Relaxed surfaces of BaIn2Ge2 (P-3m1)

Miller indices refer to the conventional cell with roughly a = 4.5 Å, c = 7.8 Å. A slab's termination, or an adsorbate's site, needn't be the most stable one. Unless it was free, the lattice is the bulk crystal's, which may come from another functional.

A (10-11) slab (4 Ba, 8 Ge and 8 In atoms), relaxed in PBEsol:
20
Lattice="4.5411 0 0 2.2706 8.674 0 0 0 28.4289" pbc="T T F"
In 2.271 2.014 8.333
Ge 4.541 0.614 8.622
Ba 4.541 6.987 8.917
Ge 2.271 4.548 9.072
In 4.541 3.352 10.128
In 4.541 0.208 11.367
Ge 4.541 7.546 12.17
Ba 2.271 5.137 12.441
Ge 4.541 2.715 12.772
In 2.271 1.398 13.552
In 4.541 7.035 14.877
Ge 2.271 5.718 15.656
Ba 4.541 3.296 15.987
Ge 2.271 0.887 16.259
In 2.271 8.225 17.062
In 2.271 5.081 18.3
Ge 4.541 3.885 19.357
Ba 2.271 1.446 19.512
Ge 2.271 7.818 19.807
In 4.541 6.419 20.096

A (20-21) slab (12 Ba, 24 Ge and 24 In atoms), relaxed in PBEsol:
60
Lattice="9.0822 0 0 2.2706 15.9548 0 0 0 27.2341" pbc="T T F"
Ba 2.272 15.778 8.001
In 4.527 11.036 8.407
In 9.095 11.034 8.404
Ge 4.554 13.671 8.54
Ge 9.07 13.67 8.53
Ge 2.271 9.678 8.918
Ge 6.81 9.706 8.904
Ba 4.549 7.528 9.728
Ba 9.074 7.55 9.75
In 2.267 12.707 9.849
In 6.815 12.812 9.794
In 2.294 2.575 10.243
In 6.787 2.569 10.255
Ge 2.272 5.202 10.468
Ge 6.81 5.197 10.471
Ge 4.536 1.261 10.862
Ge 9.086 1.283 10.876
In 9.084 4.271 11.748
In 2.283 9.928 11.679
In 6.799 9.949 11.651
Ba 4.557 14.991 11.697
Ba 9.065 14.987 11.695
In 4.539 4.26 11.774
Ge 6.801 12.664 12.531
Ge 2.28 12.662 12.561
Ge 4.548 8.78 12.731
Ge 9.075 8.836 12.761
In 4.539 1.518 13.63
Ba 2.273 6.525 13.616
Ba 6.81 6.521 13.618
In 4.543 11.528 13.604
In 9.08 11.559 13.577
In 9.085 1.488 13.657
Ge 9.089 4.21 14.473
Ge 4.534 4.267 14.503
Ge 2.281 0.382 14.704
Ge 6.802 0.385 14.673
In 4.543 8.787 15.46
In 9.08 8.775 15.486
Ba 2.288 14.015 15.539
Ba 6.795 14.011 15.537
In 2.284 3.098 15.583
In 6.799 3.119 15.555
Ge 4.546 11.785 16.372
Ge 9.079 11.763 16.358
Ge 2.272 7.85 16.763
Ge 6.811 7.844 16.766
In 2.295 10.477 16.979
In 6.789 10.472 16.991
In 2.267 0.234 17.44
In 6.816 0.34 17.385
Ba 4.534 5.518 17.506
Ba 9.091 5.496 17.484
Ge 2.272 3.34 18.33
Ge 6.811 3.368 18.316
Ge 2.283 15.332 18.704
Ge 6.799 15.331 18.694
In 4.555 2.011 18.828
In 9.07 2.012 18.83
Ba 9.081 13.223 19.233

A (0001) slab (2 Ba, 4 Ge and 4 In atoms), relaxed in PBEsol:
10
Lattice="4.5411 0 0 -2.2706 3.9327 0 0 0 29.1791" pbc="T T F"
In 2.271 1.311 7.982
Ge 0 2.622 8.529
Ba 0 0 10.721
Ge 2.271 1.311 12.733
In 0 2.622 13.546
In 2.271 1.311 15.633
Ge 0 2.622 16.446
Ba 0 0 18.458
Ge 2.271 1.311 20.65
In 0 2.622 21.197

A (11-21) slab (6 Ba, 12 Ge and 12 In atoms), relaxed in PBEsol:
30
Lattice="7.8654 0 0 3.9327 8.0578 0 0 0 28.2842" pbc="T T F"
Ge 6.159 2.742 7.707
Ba 4.027 7.106 8.735
In 8.564 3.031 8.753
Ge 5.4 0.77 9.161
In 2.825 1.359 9.484
In 5.21 3.598 10.085
Ge 2.56 4.393 10.196
Ba 7.91 6.234 10.872
Ge 1.361 0.105 11.494
In 6.552 0.882 11.701
In 9.213 2.866 12.21
Ge 6.56 3.61 12.452
Ba 3.939 5.523 13.036
Ge 9.191 7.446 13.636
In 2.63 0.12 13.893
In 5.236 2.18 14.391
Ge 2.607 2.911 14.648
Ba 7.859 4.835 15.248
Ge 5.238 6.747 15.832
In 10.45 7.491 16.074
In 1.313 1.417 16.583
Ge 6.505 2.194 16.79
Ba 3.888 4.123 17.413
Ge 9.238 5.965 18.088
In 6.588 6.759 18.199
In 5.04 0.94 18.8
Ge 2.466 1.53 19.123
Ba 7.771 3.251 19.549
In 11.1 7.327 19.531
Ge 5.639 7.616 20.577
